Relaxed crystal structures

Cu2GaAlO4 (C2/m), relaxed in r2SCAN:
{"group": "C2/m", "cell": {"a": 11.492, "b": 2.904, "c": 5.048, "beta": 98.42}, "sites": [["Ga", "2a", 0, 0, 0], ["Al", "2d", 0, 0.5, 0.5], ["Cu", "4i", 0.2494, 0, 0.7415], ["O", "4i", 0.0862, 0, 0.6855], ["O", "4i", 0.5872, 0, 0.2064]]}

La2GaIrO6 (P21/c), relaxed in r2SCAN:
{"group": "P2_1/n", "cell": {"a": 5.572, "b": 5.605, "c": 7.879, "beta": 89.95}, "sites": [["La", "4e", 0.991, 0.0442, 0.25], ["Ga", "2c", 0, 0.5, 0], ["Ir", "2b", 0.5, 0, 0], ["O", "4e", 0.0841, 0.4846, 0.2436], ["O", "4e", 0.7145, 0.2966, 0.0448], ["O", "4e", 0.2016, 0.2141, 0.9548]]}

Y3Ga4IrO12 (Ia-3), relaxed in r2SCAN:
{"group": "Ia-3", "cell": {"a": 12.354}, "sites": [["Y", "24d", 0.1257, 0, 0.25], ["Ir", "8a", 0, 0, 0], ["Ga", "8b", 0.25, 0.25, 0.25], ["Ga", "24d", 0.3742, 0, 0.25], ["O", "48e", 0.9736, 0.0599, 0.1546], ["O", "48e", 0.3054, 0.2219, 0.3996]]}

GaIr(BO3)2 (R-3), relaxed in r2SCAN:
{"group": "R-3", "cell": {"a": 4.639, "c": 14.364}, "sites": [["Ir", "3a", 0, 0, 0], ["Ga", "3b", 0, 0, 0.5], ["B", "6c", 0, 0, 0.2486], ["O", "18f", 0.2916, 0.9909, 0.2482]]}

La4Ga3IrO12 (P21/c), relaxed in r2SCAN:
{"group": "P2_1/n", "cell": {"a": 7.85, "b": 7.849, "c": 7.858, "beta": 90.07}, "sites": [["La", "4e", 0.2707, 0.2472, 0.7625], ["La", "4e", 0.2646, 0.2535, 0.2702], ["Ir", "2a", 0, 0, 0], ["Ga", "2b", 0.5, 0, 0], ["Ga", "2c", 0.5, 0, 0.5], ["Ga", "2d", 0, 0, 0.5], ["O", "4e", 0.4572, 0.2497, 0.0317], ["O", "4e", 0.0321, 0.256, 0.9519], ["O", "4e", 0.0351, 0.0467, 0.2558], ["O", "4e", 0.5338, 0.0389, 0.7503], ["O", "4e", 0.256, 0.9563, 0.9613], ["O", "4e", 0.7499, 0.9619, 0.4676]]}

Pr2GaIrO6 (P21/c), relaxed in r2SCAN:
{"group": "P2_1/n", "cell": {"a": 5.487, "b": 5.674, "c": 7.817, "beta": 90.47}, "sites": [["Pr", "4e", 0.9854, 0.0574, 0.2499], ["Ga", "2c", 0, 0.5, 0], ["Ir", "2b", 0.5, 0, 0], ["O", "4e", 0.0911, 0.4781, 0.2436], ["O", "4e", 0.7069, 0.3016, 0.0463], ["O", "4e", 0.1964, 0.2121, 0.9517]]}

Nd2GaIrO6 (P21/c), relaxed in r2SCAN:
{"group": "P2_1/n", "cell": {"a": 5.441, "b": 5.696, "c": 7.762, "beta": 90.83}, "sites": [["Nd", "4e", 0.9827, 0.0631, 0.2499], ["Ga", "2c", 0, 0.5, 0], ["Ir", "2b", 0.5, 0, 0], ["O", "4e", 0.0973, 0.4734, 0.2438], ["O", "4e", 0.7024, 0.3049, 0.0478], ["O", "4e", 0.1926, 0.21, 0.9495]]}
